Relaxed point defects in Al5Be4B11O28 (P2)

Each is one defect in a periodic cell, named by the atoms that it adds and removes. Nearby atoms may have rearranged, and its site needn't be the most stable one. Unless it was free, the lattice is the bulk crystal's, which may come from another functional.

One Al vacancy (Al9B22Be8O56, net moment 3 μB), relaxed in r2SCAN:
95
Lattice="-0.0123 7.3228 -7.3256 0.0123 7.3228 7.3256 7.3908 0 -7.3132" pbc="T T T"
O 6.29 8.13 -11.884
B 5.546 7.297 -10.97
O 6.368 6.302 -10.27
O 4.733 8.039 -9.983
O 6.606 10.079 -9.894
Be 5.498 5.448 -9.177
B 7.354 3.701 -9.063
B 3.744 7.311 -9.128
O 4.441 6.332 -8.29
O 3.013 8.312 -8.319
O 6.369 11.729 -8.302
O 6.386 4.446 -8.241
O 4.695 9.993 -8.029
B 5.544 3.693 -7.291
B 3.689 5.509 -7.319
B 3.689 9.143 -7.319
B 5.547 10.995 -7.318
O 4.672 4.667 -6.58
O 2.684 9.993 -6.61
O 4.692 11.987 -6.601
O 6.373 2.979 -6.312
O 2.938 6.332 -6.349
O 4.365 8.312 -6.319
O 6.381 10.286 -6.333
Be 5.51 1.886 -5.454
B 7.384 3.689 -5.483
Be 1.881 5.448 -5.462
B 3.634 7.311 -5.511
Be 5.442 9.183 -5.486
Al 2.695 2.655 -4.71
Al 4.717 4.674 -4.672
O 6.671 4.7 -4.66
O 2.645 8.039 -4.655
Al 2.639 9.964 -4.673
O 0.772 10.079 -4.745
Al 4.743 11.981 -4.678
O 6.687 11.976 -4.666
O 4.696 13.911 -4.668
O 4.579 6.549 -4.643
O 4.597 2.786 -4.523
O 2.808 4.53 -4.542
O 6.231 8.178 -4.524
O 4.575 10.103 -4.524
O 2.837 11.867 -4.536
O 1.011 6.302 -4.369
B -0.006 5.494 -3.663
B 1.832 7.297 -3.669
B 5.458 7.268 -3.719
O 6.351 6.333 -2.969
O 2.816 2.781 -2.789
O 4.554 4.545 -2.777
O 1.089 8.13 -2.755
O 2.794 10.108 -2.791
O 4.583 11.853 -2.771
O 4.675 8.034 -2.681
O 0.72 12.023 -2.653
O 2.811 13.872 -2.671
Al 4.752 2.641 -2.64
O 0.703 4.654 -2.647
Al 2.648 4.658 -2.635
O 2.695 6.588 -2.645
Al 4.696 9.977 -2.603
Al 2.674 11.997 -2.641
O 6.575 10.059 -2.507
Be 5.488 5.456 -1.877
Be 1.88 9.209 -1.859
Be 1.949 1.86 -1.827
B 3.702 7.336 -1.803
B 0.006 11.012 -1.83
O 1.01 2.963 -0.98
O 4.416 6.336 -0.988
O 2.996 8.338 -0.989
O 1.018 10.302 -1.002
O 2.699 4.664 -0.712
O 4.703 10.013 -0.695
O 2.719 11.989 -0.733
B 1.844 3.672 0.005
B 3.702 5.509 0.006
B 3.702 9.169 0.006
B 1.847 11.016 -0.022
O 2.7 10.013 0.707
O 1.004 11.768 0.927
O 1.022 4.407 0.989
O 2.987 6.336 1.001
O 4.407 8.338 1.001
B 0.036 11.024 1.75
B 3.701 7.336 1.816
Be 1.916 5.456 1.889
O 0.828 10.059 2.519
O 2.728 8.034 2.694
O 1.052 6.333 2.982
B 0.006 5.52 3.663
B 1.945 7.268 3.731
Al 0.006 9.07 3.663
O 1.173 8.178 4.536
